Relaxed structures from a DFT study of CH2C adsorbed on Si-terminated NbSi2(10-12)

They can include metastable forms and reference structures, such as a clean host or a free molecule. Learned potentials proposed many of the starting structures, and made any amorphous part.

A slab (C2H2Nb27Si60), relaxed in rev-vdW-DF2 with the first 45 atoms held:
91
Lattice="14.3393 0 0 -4.658 10.7008 0 0 0 22.5" pbc="T T F"
Si 10.837 1.617 6
Si 6.56 2.243 6.037
Si -0.275 5.184 6
Si 9.787 5.81 6.037
Si 2.952 8.751 6
Si -1.325 9.377 6.037
Si 13.782 0.504 6.487
Si 2.67 4.071 6.487
Si 5.897 7.638 6.487
Nb 8.364 0.541 6.881
Si 4.105 1.081 6.863
Nb 11.592 4.108 6.881
Si 7.332 4.648 6.863
Nb 0.479 7.674 6.881
Si 10.559 8.215 6.863
Nb 0.284 2.986 7.313
Nb 3.511 6.553 7.313
Nb 6.738 10.12 7.313
Nb 1.702 0.082 7.744
Nb 4.929 3.648 7.744
Nb 8.156 7.215 7.744
Si 9.119 3.031 7.763
Si -1.993 6.598 7.763
Si 1.234 10.165 7.763
Si 12.238 1.901 8.138
Si 1.126 5.468 8.138
Si 4.353 9.035 8.138
Si 6.803 2.023 8.588
Si 2.526 2.649 8.626
Si 10.03 5.59 8.588
Si 5.753 6.216 8.626
Si -1.082 9.157 8.588
Si 8.981 9.783 8.626
Si 9.748 0.911 9.076
Si -1.364 4.478 9.076
Si 1.863 8.045 9.076
Nb 4.331 0.947 9.47
Si 0.071 1.487 9.451
Nb 7.558 4.514 9.47
Si 3.298 5.054 9.451
Nb 10.785 8.081 9.47
Si 6.525 8.621 9.451
Nb 10.589 3.393 9.901
Nb -0.523 6.96 9.901
Nb 2.704 10.526 9.901
Nb 12.005 0.49 10.301
Si 5.083 3.426 10.325
Nb 0.896 4.061 10.309
Si 8.309 6.989 10.337
Nb 4.122 7.62 10.299
Si -2.791 10.559 10.329
Si 8.22 2.298 10.702
Si 11.464 5.852 10.691
Si 0.339 9.435 10.711
Si 12.834 3.064 11.173
Si 1.728 6.638 11.182
Si 9.18 9.575 11.214
Si 4.956 10.177 11.162
Si 2.726 2.427 11.252
Si 5.976 6.015 11.282
Si 5.712 1.314 11.703
Si 8.939 4.887 11.683
Si -2.157 8.424 11.706
Nb 0.298 1.388 12.042
Nb 3.538 4.947 12.042
Nb 6.787 8.492 12.084
Si 10.454 1.909 12.206
Si -0.639 5.457 12.207
Si 2.583 9.033 12.207
Nb 3.372 0.2 12.417
Nb 6.591 3.743 12.421
Nb 9.799 7.359 12.445
Si 12.209 0.297 12.925
Nb 7.975 0.884 12.855
Si 1.16 3.79 12.95
Nb 11.191 4.469 12.857
Si 4.363 7.378 12.926
Nb 0.083 8.02 12.871
Si -3.624 9.801 13.116
Si 4.195 2.624 13.204
Si 7.372 6.006 13.369
Si 12.837 2.652 13.58
Si 8.936 3.284 13.616
Si 1.692 6.16 13.575
Si -2.16 6.824 13.609
Si 4.982 9.776 13.579
Si 1.052 10.423 13.603
C 7.987 7.662 13.776
C 8.968 8.23 14.611
H 8.902 9.309 14.821
H 9.471 7.661 15.4

A slab (C2H2Nb27Si60), relaxed in rev-vdW-DF2 with the first 45 atoms held:
91
Lattice="14.3393 0 0 -4.658 10.7008 0 0 0 22.5" pbc="T T F"
Si 10.837 1.617 6
Si 6.56 2.243 6.037
Si -0.275 5.184 6
Si 9.787 5.81 6.037
Si 2.952 8.751 6
Si -1.325 9.377 6.037
Si 13.782 0.504 6.487
Si 2.67 4.071 6.487
Si 5.897 7.638 6.487
Nb 8.364 0.541 6.881
Si 4.105 1.081 6.863
Nb 11.592 4.108 6.881
Si 7.332 4.648 6.863
Nb 0.479 7.674 6.881
Si 10.559 8.215 6.863
Nb 0.284 2.986 7.313
Nb 3.511 6.553 7.313
Nb 6.738 10.12 7.313
Nb 1.702 0.082 7.744
Nb 4.929 3.648 7.744
Nb 8.156 7.215 7.744
Si 9.119 3.031 7.763
Si -1.993 6.598 7.763
Si 1.234 10.165 7.763
Si 12.238 1.901 8.138
Si 1.126 5.468 8.138
Si 4.353 9.035 8.138
Si 6.803 2.023 8.588
Si 2.526 2.649 8.626
Si 10.03 5.59 8.588
Si 5.753 6.216 8.626
Si -1.082 9.157 8.588
Si 8.981 9.783 8.626
Si 9.748 0.911 9.076
Si -1.364 4.478 9.076
Si 1.863 8.045 9.076
Nb 4.331 0.947 9.47
Si 0.071 1.487 9.451
Nb 7.558 4.514 9.47
Si 3.298 5.054 9.451
Nb 10.785 8.081 9.47
Si 6.525 8.621 9.451
Nb 10.589 3.393 9.901
Nb -0.523 6.96 9.901
Nb 2.704 10.526 9.901
Nb 12.005 0.49 10.301
Si 5.083 3.426 10.325
Nb 0.897 4.061 10.309
Si 8.309 6.989 10.337
Nb 4.122 7.62 10.299
Si -2.79 10.559 10.329
Si 8.22 2.298 10.703
Si 11.465 5.852 10.691
Si 0.339 9.436 10.711
Si 12.834 3.064 11.173
Si 1.728 6.638 11.182
Si 9.181 9.575 11.213
Si 4.956 10.177 11.162
Si 2.726 2.427 11.252
Si 5.976 6.015 11.282
Si 5.712 1.315 11.703
Si 8.939 4.887 11.683
Si -2.157 8.425 11.706
Nb 0.298 1.389 12.042
Nb 3.538 4.947 12.042
Nb 6.788 8.493 12.083
Si 10.454 1.909 12.206
Si -0.638 5.457 12.207
Si 2.583 9.033 12.207
Nb 3.372 0.2 12.417
Nb 6.592 3.744 12.422
Nb 9.8 7.36 12.444
Si 12.209 0.298 12.925
Nb 7.975 0.884 12.855
Si 1.16 3.79 12.95
Nb 11.191 4.469 12.857
Si 4.364 7.377 12.926
Nb 0.083 8.02 12.871
Si -3.625 9.8 13.116
Si 4.194 2.624 13.205
Si 7.372 6.009 13.37
Si 12.837 2.652 13.58
Si 8.936 3.284 13.616
Si 1.693 6.161 13.575
Si -2.159 6.823 13.608
Si 4.982 9.776 13.579
Si 1.052 10.422 13.602
C 7.992 7.664 13.774
C 8.974 8.239 14.605
H 8.899 9.317 14.815
H 9.478 7.673 15.396

A slab (C2H2Nb27Si60), relaxed in rev-vdW-DF2 with the first 45 atoms held:
91
Lattice="14.3393 0 0 -4.658 10.7008 0 0 0 22.5" pbc="T T F"
Si 10.837 1.617 6
Si 6.56 2.243 6.037
Si -0.275 5.184 6
Si 9.787 5.81 6.037
Si 2.952 8.751 6
Si -1.325 9.377 6.037
Si 13.782 0.504 6.487
Si 2.67 4.071 6.487
Si 5.897 7.638 6.487
Nb 8.364 0.541 6.881
Si 4.105 1.081 6.863
Nb 11.592 4.108 6.881
Si 7.332 4.648 6.863
Nb 0.479 7.674 6.881
Si 10.559 8.215 6.863
Nb 0.284 2.986 7.313
Nb 3.511 6.553 7.313
Nb 6.738 10.12 7.313
Nb 1.702 0.082 7.744
Nb 4.929 3.648 7.744
Nb 8.156 7.215 7.744
Si 9.119 3.031 7.763
Si -1.993 6.598 7.763
Si 1.234 10.165 7.763
Si 12.238 1.901 8.138
Si 1.126 5.468 8.138
Si 4.353 9.035 8.138
Si 6.803 2.023 8.588
Si 2.526 2.649 8.626
Si 10.03 5.59 8.588
Si 5.753 6.216 8.626
Si -1.082 9.157 8.588
Si 8.981 9.783 8.626
Si 9.748 0.911 9.076
Si -1.364 4.478 9.076
Si 1.863 8.045 9.076
Nb 4.331 0.947 9.47
Si 0.071 1.487 9.451
Nb 7.558 4.514 9.47
Si 3.298 5.054 9.451
Nb 10.785 8.081 9.47
Si 6.525 8.621 9.451
Nb 10.589 3.393 9.901
Nb -0.523 6.96 9.901
Nb 2.704 10.526 9.901
Nb 12.007 0.504 10.311
Si 5.09 3.424 10.322
Nb 0.89 4.061 10.312
Si 8.32 7.021 10.315
Nb 4.123 7.626 10.312
Si -2.797 10.56 10.322
Si 8.223 2.299 10.716
Si 11.447 5.871 10.711
Si 0.336 9.435 10.711
Si 12.833 3.066 11.171
Si 1.711 6.63 11.171
Si 9.191 9.571 11.239
Si 4.935 10.181 11.241
Si 2.712 2.42 11.256
Si 5.954 6.012 11.325
Si 5.711 1.321 11.729
Si 8.922 4.882 11.726
Si -2.185 8.473 11.715
Nb 3.518 4.934 12.015
Nb 6.776 8.533 11.974
Nb 0.294 1.377 12.051
Si 10.437 1.958 12.182
Si -0.671 5.476 12.203
Si 2.559 9.063 12.211
Nb 3.353 0.201 12.413
Nb 6.574 3.752 12.402
Nb 9.81 7.333 12.4
Si 12.188 0.315 12.946
Nb 7.992 0.884 12.869
Si 1.137 3.82 12.945
Nb 11.176 4.476 12.871
Nb 0.075 8.021 12.863
Si 4.148 7.326 12.962
Si 4.193 2.641 13.206
Si -3.724 9.761 13.224
Si 7.402 6.314 13.332
Si 12.857 2.686 13.579
Si 8.896 3.309 13.628
Si 1.733 6.186 13.581
Si -2.202 6.881 13.601
Si 1.037 10.437 13.621
Si 5.287 9.927 13.748
C 5.57 8.043 13.912
C 6.373 7.143 14.821
H 5.787 6.446 15.44
H 7.101 7.679 15.449

A slab (C2H2Nb27Si60), relaxed in rev-vdW-DF2 with the first 45 atoms held:
91
Lattice="14.3393 0 0 -4.658 10.7008 0 0 0 22.5" pbc="T T F"
Si 10.837 1.617 6
Si 6.56 2.243 6.037
Si -0.275 5.184 6
Si 9.787 5.81 6.037
Si 2.952 8.751 6
Si -1.325 9.377 6.037
Si 13.782 0.504 6.487
Si 2.67 4.071 6.487
Si 5.897 7.638 6.487
Nb 8.364 0.541 6.881
Si 4.105 1.081 6.863
Nb 11.592 4.108 6.881
Si 7.332 4.648 6.863
Nb 0.479 7.674 6.881
Si 10.559 8.215 6.863
Nb 0.284 2.986 7.313
Nb 3.511 6.553 7.313
Nb 6.738 10.12 7.313
Nb 1.702 0.082 7.744
Nb 4.929 3.648 7.744
Nb 8.156 7.215 7.744
Si 9.119 3.031 7.763
Si -1.993 6.598 7.763
Si 1.234 10.165 7.763
Si 12.238 1.901 8.138
Si 1.126 5.468 8.138
Si 4.353 9.035 8.138
Si 6.803 2.023 8.588
Si 2.526 2.649 8.626
Si 10.03 5.59 8.588
Si 5.753 6.216 8.626
Si -1.082 9.157 8.588
Si 8.981 9.783 8.626
Si 9.748 0.911 9.076
Si -1.364 4.478 9.076
Si 1.863 8.045 9.076
Nb 4.331 0.947 9.47
Si 0.071 1.487 9.451
Nb 7.558 4.514 9.47
Si 3.298 5.054 9.451
Nb 10.785 8.081 9.47
Si 6.525 8.621 9.451
Nb 10.589 3.393 9.901
Nb -0.523 6.96 9.901
Nb 2.704 10.526 9.901
Nb 12.01 0.503 10.308
Si 5.09 3.435 10.323
Nb 0.891 4.066 10.31
Si 8.31 6.991 10.318
Nb 4.118 7.623 10.325
Si -2.795 10.561 10.318
Si 8.229 2.294 10.708
Si 11.447 5.863 10.705
Si 0.327 9.433 10.7
Si 12.832 3.052 11.155
Si 5.97 6.001 11.249
Si 1.713 6.617 11.205
Si 9.183 9.566 11.244
Si 4.953 10.189 11.158
Si 2.704 2.444 11.283
Si 5.715 1.304 11.686
Si 8.936 4.882 11.696
Si -2.189 8.46 11.702
Nb 0.298 1.381 12.046
Nb 6.775 8.522 12.042
Nb 3.54 4.942 12.062
Si 10.46 1.93 12.219
Si -0.719 5.464 12.156
Si 2.528 9.062 12.192
Nb 3.353 0.193 12.403
Nb 6.587 3.759 12.407
Nb 9.814 7.331 12.4
Nb 0.057 8.025 12.847
Si 12.289 0.354 12.932
Nb 7.962 0.906 12.868
Nb 11.179 4.464 12.866
Si 1.113 3.933 12.969
Si 4.446 7.692 12.966
Si 4.235 2.578 13.192
Si 7.49 6.22 13.197
Si -3.696 9.769 13.206
Si 13.023 2.852 13.576
Si 8.907 3.315 13.621
Si -2.194 6.869 13.617
Si 5.292 10.155 13.583
Si 1.036 10.43 13.625
Si 1.722 6.269 13.707
C 3.602 6.338 13.942
C 4.257 5.266 14.553
H 5.342 5.273 14.708
H 3.711 4.553 15.181

A slab (C2H2Nb27Si60), relaxed in rev-vdW-DF2 with the first 45 atoms held:
91
Lattice="14.3393 0 0 -4.658 10.7008 0 0 0 22.5" pbc="T T F"
Si 10.837 1.617 6
Si 6.56 2.243 6.037
Si -0.275 5.184 6
Si 9.787 5.81 6.037
Si 2.952 8.751 6
Si -1.325 9.377 6.037
Si 13.782 0.504 6.487
Si 2.67 4.071 6.487
Si 5.897 7.638 6.487
Nb 8.364 0.541 6.881
Si 4.105 1.081 6.863
Nb 11.592 4.108 6.881
Si 7.332 4.648 6.863
Nb 0.479 7.674 6.881
Si 10.559 8.215 6.863
Nb 0.284 2.986 7.313
Nb 3.511 6.553 7.313
Nb 6.738 10.12 7.313
Nb 1.702 0.082 7.744
Nb 4.929 3.648 7.744
Nb 8.156 7.215 7.744
Si 9.119 3.031 7.763
Si -1.993 6.598 7.763
Si 1.234 10.165 7.763
Si 12.238 1.901 8.138
Si 1.126 5.468 8.138
Si 4.353 9.035 8.138
Si 6.803 2.023 8.588
Si 2.526 2.649 8.626
Si 10.03 5.59 8.588
Si 5.753 6.216 8.626
Si -1.082 9.157 8.588
Si 8.981 9.783 8.626
Si 9.748 0.911 9.076
Si -1.364 4.478 9.076
Si 1.863 8.045 9.076
Nb 4.331 0.947 9.47
Si 0.071 1.487 9.451
Nb 7.558 4.514 9.47
Si 3.298 5.054 9.451
Nb 10.785 8.081 9.47
Si 6.525 8.621 9.451
Nb 10.589 3.393 9.901
Nb -0.523 6.96 9.901
Nb 2.704 10.526 9.901
Nb 12.009 0.489 10.316
Si 5.083 3.424 10.314
Nb 0.89 4.059 10.311
Si 8.315 6.997 10.326
Nb 4.121 7.636 10.33
Si -2.803 10.556 10.322
Si 8.218 2.298 10.691
Si 11.466 5.866 10.703
Si 0.333 9.435 10.709
Si 12.84 3.062 11.174
Si 1.71 6.628 11.173
Si 4.947 10.181 11.199
Si 2.705 2.417 11.253
Si 5.925 5.995 11.287
Si 9.165 9.552 11.277
Si 8.999 4.83 11.625
Si 5.695 1.329 11.72
Si -2.167 8.468 11.705
Nb 3.522 4.935 12.031
Nb 0.292 1.363 12.057
Nb 6.743 8.478 12.087
Si 10.451 1.956 12.18
Si -0.661 5.466 12.205
Si 2.537 9.087 12.206
Nb 3.351 0.204 12.41
Nb 6.585 3.768 12.396
Nb 9.854 7.313 12.39
Nb 7.973 0.923 12.835
Si 1.145 3.794 12.948
Nb 11.194 4.47 12.869
Nb 0.083 8.02 12.861
Si 12.188 0.303 12.96
Si 4.087 7.352 12.986
Si 7.576 6.166 13.139
Si 4.187 2.64 13.2
Si -3.687 9.748 13.221
Si 12.843 2.666 13.584
Si 8.897 3.339 13.62
Si 1.688 6.146 13.582
Si -2.177 6.876 13.608
Si 1.036 10.455 13.625
Si 5.201 10.117 13.71
C 5.381 8.272 13.95
C 6.547 7.631 14.489
H 6.371 6.638 14.947
H 7.271 8.208 15.077
